Relaxed surfaces of BeAl2Ta2O9 (R-3c)

Miller indices refer to the conventional cell with roughly a = 4.8 Å, c = 40.5 Å. A slab's termination, or an adsorbate's site, needn't be the most stable one. Unless it was free, the lattice is the bulk crystal's, which may come from another functional.

A (01-12) slab (12 Al, 6 Be, 54 O and 12 Ta atoms), relaxed in r2SCAN:
84
Lattice="4.7997 0 0 0 13.7787 0 0 0 26.6676" pbc="T T F"
O 3.903 1.339 7.46
O 3.297 8.229 7.46
O 1.622 3.287 7.646
O 0.777 10.177 7.646
Be 2.789 4.1 8.342
Be 4.411 10.989 8.342
Al 3.012 0.129 8.407
O 3.149 5.604 8.405
Al 4.187 7.018 8.407
O 4.051 12.494 8.405
Ta 0.448 2.167 8.486
Ta 1.952 9.056 8.486
O 1.298 0.423 8.671
O 1.102 7.313 8.671
O 3.829 3.281 9.239
O 3.37 10.17 9.239
O 0.882 5.045 9.775
O 1.518 11.935 9.775
Al 2.204 6.213 9.917
Al 0.195 13.103 9.917
O 3.542 0.603 10.09
O 3.657 7.492 10.09
O 1.254 2.449 10.42
O 1.146 9.338 10.42
Ta 4.73 4.021 10.956
Ta 2.47 10.91 10.956
O 3.123 5.038 11.121
O 4.076 11.928 11.121
O 0.896 0.069 11.494
O 1.504 6.958 11.494
Ta 2.427 1.228 11.658
Ta 4.772 8.118 11.658
O 3.962 2.445 12.057
O 3.238 9.334 12.057
O 0.799 4.704 12.536
O 1.601 11.594 12.536
Al 2.385 5.741 12.655
Al 0.015 12.631 12.655
O 3.978 6.789 12.832
O 3.222 13.679 12.832
Be 0.01 2.191 13.334
O 1.578 2.191 13.334
O 0.822 9.08 13.334
Be 2.39 9.08 13.334
O 3.222 4.482 13.835
O 3.978 11.371 13.835
Al 0.015 5.529 14.013
Al 2.385 12.419 14.013
O 1.601 6.567 14.132
O 0.799 13.456 14.132
O 3.962 1.936 14.61
O 3.238 8.826 14.61
Ta 2.427 3.153 15.01
Ta 4.772 10.043 15.01
O 0.896 4.313 15.174
O 1.504 11.202 15.174
O 4.076 6.233 15.547
O 3.123 13.122 15.547
Ta 4.73 0.361 15.712
Ta 2.47 7.25 15.712
O 1.254 1.933 16.247
O 1.146 8.822 16.247
O 3.542 3.778 16.578
O 3.657 10.668 16.578
Al 0.195 5.057 16.75
Al 2.204 11.947 16.75
O 1.518 6.226 16.892
O 0.882 13.115 16.892
O 3.829 1.101 17.428
O 3.37 7.99 17.428
O 1.298 3.958 17.996
O 1.102 10.847 17.996
Ta 0.448 2.215 18.181
Ta 1.952 9.104 18.181
Be 2.789 0.282 18.326
Al 3.012 4.253 18.261
O 4.051 5.667 18.263
Be 4.411 7.171 18.326
Al 4.187 11.142 18.261
O 3.149 12.556 18.263
O 1.622 1.094 19.021
O 0.777 7.983 19.021
O 3.903 3.042 19.208
O 3.297 9.932 19.208

A (01-12) slab (12 Al, 6 Be, 54 O and 12 Ta atoms), relaxed in r2SCAN:
84
Lattice="4.7997 0 0 0 13.7787 0 0 0 27.1152" pbc="T T F"
O 1.431 2.696 7.499
O 3.818 4.11 7.749
Be 4.757 2.829 7.777
O 3.746 11.22 7.855
O 1.393 6.555 8.212
O 1.021 13.405 8.284
Al 0.071 5.408 8.394
Al 2.364 12.235 8.362
O 3.996 1.782 8.672
O 3.312 8.636 8.763
Ta 2.444 3.092 9.027
Ta 4.528 10.074 9.149
O 1.49 10.961 9.231
O 0.897 4.226 9.444
O 3.924 6.157 9.674
Ta 2.283 7.282 9.723
O 3.225 13.052 9.706
Ta 0.085 0.334 9.754
O 1.688 1.607 10.148
O 0.755 8.519 10.159
O 3.235 3.92 10.674
O 3.881 10.798 10.71
Al 4.797 4.928 10.942
Al 2.341 11.822 10.969
O 0.808 12.819 11.043
O 1.555 6.014 11.075
Be 2.471 1.338 11.497
O 4.033 1.335 11.462
Be 4.777 8.147 11.485
O 3.216 8.239 11.504
O 0.856 3.659 12.013
O 1.512 10.532 11.987
Al 2.408 4.734 12.19
Al 4.778 11.622 12.261
O 3.985 5.724 12.406
O 3.201 12.594 12.397
O 1.671 1.073 12.812
O 0.747 7.974 12.84
Ta 4.788 2.313 13.081
Ta 2.406 9.151 13.069
O 3.192 3.36 13.32
O 4.002 10.252 13.322
O 1.608 5.403 13.795
O 0.797 12.29 13.793
Ta 0.012 6.45 14.035
Ta 2.394 13.391 14.046
O 4.052 0.789 14.276
O 3.129 7.69 14.303
O 0.814 3.039 14.71
O 1.598 9.948 14.718
Al 2.392 4.029 14.925
Al 0.022 10.919 14.854
O 3.944 5.104 15.102
O 3.288 12.009 15.128
O 1.584 0.524 15.611
Be 0.023 0.616 15.63
Be 2.329 7.425 15.618
O 0.767 7.428 15.653
O 3.245 2.749 16.04
O 3.992 9.723 16.072
Al 2.459 10.72 16.146
Al 0.003 3.835 16.173
O 1.564 4.843 16.441
O 0.919 11.744 16.406
O 4.045 0.244 16.956
O 3.112 7.155 16.967
Ta 2.517 1.481 17.392
O 0.876 2.606 17.442
Ta 4.714 8.428 17.361
O 1.574 9.49 17.409
O 3.902 4.537 17.671
O 3.309 11.581 17.884
Ta 0.272 12.468 17.966
Ta 2.356 5.671 18.088
O 1.487 0.127 18.353
O 0.803 6.98 18.444
Al 4.729 3.355 18.722
O 3.779 9.136 18.831
Al 2.436 10.307 18.753
O 3.406 2.208 18.903
Be 0.042 5.934 19.338
O 1.054 11.321 19.261
O 0.981 4.653 19.366
O 3.368 6.067 19.616

A (11-20) slab (20 Al, 10 Be, 90 O and 20 Ta atoms), relaxed in r2SCAN:
140
Lattice="8.3133 0 0 2.7711 13.4972 0 0 0 26.1804" pbc="T T F"
O 5.733 7.221 7.338
O 8.113 12.279 7.347
O 10.937 13.042 7.308
O 8.511 8.202 7.363
O 5.574 2.993 7.457
O 8.267 3.764 7.474
O 3.011 7.935 7.5
O 2.763 3.374 7.554
O 5.132 11.896 7.646
Be 6.915 3.403 8.115
Al 7.245 7.194 8.11
Al 9.451 13.203 8.131
Al 4.307 6.805 8.236
Al 4.033 13.417 8.246
Ta 9.969 8.805 8.335
Ta 4.15 2.314 8.401
Ta 1.39 4.445 8.413
Be 4.343 10.71 8.36
Ta 6.904 11.407 8.422
O 2.767 0.88 8.798
O 2.866 10.389 8.843
O 2.809 5.771 8.91
O 8.338 5.917 8.915
O 5.557 0.912 8.974
O 5.545 9.923 8.973
O 8.489 1.245 9.095
O 5.366 5.463 9.083
O 8.298 10.178 9.104
O 6.935 3.376 9.784
O 7.021 7.85 9.844
O 9.635 12.448 9.831
O 4.193 7.739 9.861
O 9.796 7.817 9.913
O 4.123 12.478 9.879
O 6.883 12.462 9.938
O 4.097 3.296 10.001
O 1.441 3.436 10.005
Al 2.716 0.04 10.617
Al 5.53 0.055 10.638
Al 2.84 6.692 10.608
Al 8.342 6.742 10.605
Be 8.3 10.074 10.649
Ta 8.22 2.078 10.675
Ta 5.639 4.681 10.68
Ta 5.55 8.827 10.656
Ta 2.71 11.412 10.686
Be 2.772 3.38 10.816
O 4.117 1.062 11.395
O 1.416 5.697 11.392
O 4.148 10.124 11.431
O 6.954 10.142 11.433
O 9.679 10.09 11.39
O 6.874 1.009 11.504
O 1.431 1.084 11.471
O 4.118 5.654 11.486
O 7.001 5.758 11.471
O 2.813 7.745 12.245
O 8.329 7.797 12.199
O 5.511 12.49 12.238
O 8.319 12.46 12.205
O 5.596 3.332 12.331
O 2.766 3.376 12.33
O 8.271 3.409 12.341
O 5.522 7.782 12.299
O 2.787 12.466 12.291
Al 1.415 0.069 13.045
Be 4.163 10.123 12.998
Ta 6.9 11.413 13.036
Ta 4.193 2.084 13.088
Be 6.93 3.375 13.125
Ta 1.346 4.691 13.064
Al 4.148 6.67 13.062
Al 6.945 6.827 13.061
Ta 9.747 8.806 13.059
Al 9.678 13.428 13.078
O 8.306 1.031 13.833
O 5.572 5.715 13.824
O 2.822 10.088 13.783
O 8.327 10.121 13.794
O 5.497 10.166 13.792
O 2.774 1.037 13.918
O 5.582 1.007 13.885
O 2.764 5.7 13.925
O 8.281 5.752 13.878
O 6.975 7.844 14.637
O 4.219 12.488 14.619
O 1.414 3.408 14.733
O 4.139 3.355 14.691
O 6.945 3.373 14.692
O 4.092 7.739 14.652
O 9.677 7.8 14.731
O 6.976 12.435 14.729
O 9.662 12.413 14.652
Be 8.321 10.117 15.307
Ta 8.383 2.085 15.438
Ta 5.454 8.816 15.443
Ta 2.873 11.42 15.449
Be 2.793 3.423 15.474
Ta 5.543 4.67 15.467
Al 2.751 6.755 15.519
Al 8.253 6.806 15.516
Al 5.563 13.442 15.486
Al 8.377 13.458 15.506
O 9.653 10.061 16.118
O 6.996 10.201 16.123
O 4.21 1.035 16.186
O 6.97 1.019 16.244
O 1.297 5.681 16.211
O 1.458 1.049 16.292
O 4.072 5.647 16.279
O 6.9 5.758 16.262
O 4.158 10.121 16.34
O 2.795 3.319 17.019
O 5.727 8.034 17.04
O 2.604 12.253 17.029
O 5.536 12.585 17.15
O 5.548 3.574 17.15
O 2.755 7.581 17.208
O 8.284 7.726 17.213
O 8.227 3.108 17.281
O 8.326 12.617 17.325
Ta 4.189 2.09 17.702
Ta 9.703 9.052 17.71
Ta 6.943 11.183 17.723
Be 6.75 2.787 17.763
Ta 1.124 4.692 17.789
Al 7.06 0.08 17.877
Al 6.786 6.693 17.887
Al 1.642 0.295 17.992
Al 3.848 6.303 18.014
Be 4.178 10.094 18.009
O 5.961 1.601 18.477
O 8.082 5.563 18.623
O 2.826 9.733 18.649
O 8.33 10.123 18.57
O 5.519 10.504 18.667
O 0.156 0.455 18.815
O 2.98 1.218 18.776
O 2.582 5.295 18.76
O 5.36 6.276 18.785
